Relaxed surfaces of NbMg2Y3N6 (C2/m)

Miller indices refer to the conventional cell with roughly a = 5.7 Å, b = 9.9 Å, c = 5.7 Å, beta = 109.6°. A slab's termination, or an adsorbate's site, needn't be the most stable one. Unless it was free, the lattice is the bulk crystal's, which may come from another functional.

A (131) slab (10 Mg, 30 N, 5 Nb and 15 Y atoms), relaxed in r2SCAN with the first 12 atoms held:
60
Lattice="7.3353 0 0 -2.884 8.8468 0 0 0 24.8924" pbc="T T F"
N 3.44 8.422 12.299
N 0.609 2.568 12.442
Nb 2.673 3.263 12.446
Y -0.267 4.733 12.431
N 2.007 5.326 12.44
Mg 4.15 6.209 12.439
Y 1.231 7.686 12.446
Mg 1.197 0.316 12.454
N 3.34 1.2 12.452
Y 5.613 1.793 12.461
N 4.738 3.957 12.45
N -0.977 6.951 12.593
Y 1.144 0.355 7.695
Y 2.682 3.254 7.688
Y 4.134 6.209 7.727
N 3.311 1.07 7.769
N 0.355 2.75 7.791
N 4.902 4.043 7.824
N 1.729 5.439 7.815
N -0.964 6.81 7.817
Mg 5.578 1.88 7.925
Mg 1.146 7.686 7.929
N 3.36 8.452 7.989
Nb -0.126 4.752 8.05
N 1.055 0.314 10
N -0.225 4.751 9.994
N 4.084 6.314 10.047
Nb 3.32 8.485 9.986
Y 3.31 1.072 10.076
N 5.655 1.647 10.128
Mg 0.484 2.482 10.115
Y 4.803 4.032 10.111
N 1.37 7.742 10.123
N 2.643 3.284 10.239
Mg 2.01 5.494 10.157
Y -1.066 7.023 10.17
Mg 3.337 1.032 14.736
N 2.704 3.241 14.653
Y 3.529 8.349 14.722
N 1.262 0.212 14.846
Y 0.544 2.493 14.781
Mg 4.862 4.044 14.777
N -0.308 4.879 14.765
Y 2.037 5.454 14.817
N 1.093 7.631 14.77
N 5.572 1.774 14.899
N 4.291 6.212 14.892
Nb -0.857 6.887 14.906
Nb 5.473 1.774 16.842
N -0.897 6.92 16.903
Mg -0.232 4.645 16.967
Mg 1.317 7.687 16.964
N 3.618 1.086 17.077
N 0.445 2.483 17.069
N 4.992 3.775 17.102
N 2.036 5.456 17.123
N 3.427 8.562 17.075
Y 1.212 0.317 17.166
Y 2.665 3.272 17.204
Y 4.202 6.17 17.198

A (10-1) slab (10 Mg, 30 N, 5 Nb and 15 Y atoms), relaxed in r2SCAN with the first 12 atoms held:
60
Lattice="6.5548 0 0 0 9.8939 0 0 0 24.9216" pbc="T T F"
N 4.86 0 12.302
Mg 3.227 1.639 12.461
Y 6.505 1.67 12.461
N 1.695 3.399 12.465
N 4.76 3.399 12.457
Nb 3.227 4.947 12.461
Y 6.505 4.947 12.461
N 1.695 6.494 12.465
N 4.76 6.494 12.457
Y 6.505 8.224 12.461
Mg 3.227 8.255 12.461
N 1.595 0 12.619
Y 3.279 1.644 7.72
Y 3.19 4.947 7.722
Y 3.279 8.25 7.72
N 1.674 0 7.788
N 1.564 3.367 7.836
N 5.068 3.443 7.822
N 1.564 6.527 7.836
N 5.068 6.451 7.822
Mg 0.043 1.652 7.929
Mg 0.043 8.242 7.929
N 4.953 0 8.005
Nb 6.367 4.947 8.074
Nb 5.027 0 10.031
N 3.345 1.619 10.033
N 6.471 4.947 10.02
N 3.345 8.275 10.033
Y 1.718 0 10.13
N 6.409 1.532 10.139
Y 1.673 3.247 10.126
Y 1.673 6.646 10.126
N 6.409 8.362 10.139
Mg 4.823 3.269 10.15
Mg 4.823 6.625 10.15
N 3.249 4.947 10.276
N 3.206 4.947 14.645
Y 4.737 0 14.791
N 0.046 1.532 14.783
Y 4.782 3.247 14.796
Mg 1.632 3.269 14.771
Mg 1.632 6.625 14.771
Y 4.782 6.646 14.796
N 0.046 8.362 14.783
Nb 1.428 0 14.891
N 3.11 1.619 14.888
N 6.538 4.947 14.902
N 3.11 8.275 14.888
Nb 0.088 4.947 16.848
N 1.502 0 16.917
Mg 6.412 1.652 16.993
Mg 6.412 8.242 16.993
N 4.781 0 17.133
N 1.387 3.443 17.099
N 4.891 3.367 17.086
N 1.387 6.451 17.099
N 4.891 6.527 17.086
Y 3.176 1.644 17.202
Y 3.265 4.947 17.2
Y 3.176 8.25 17.202
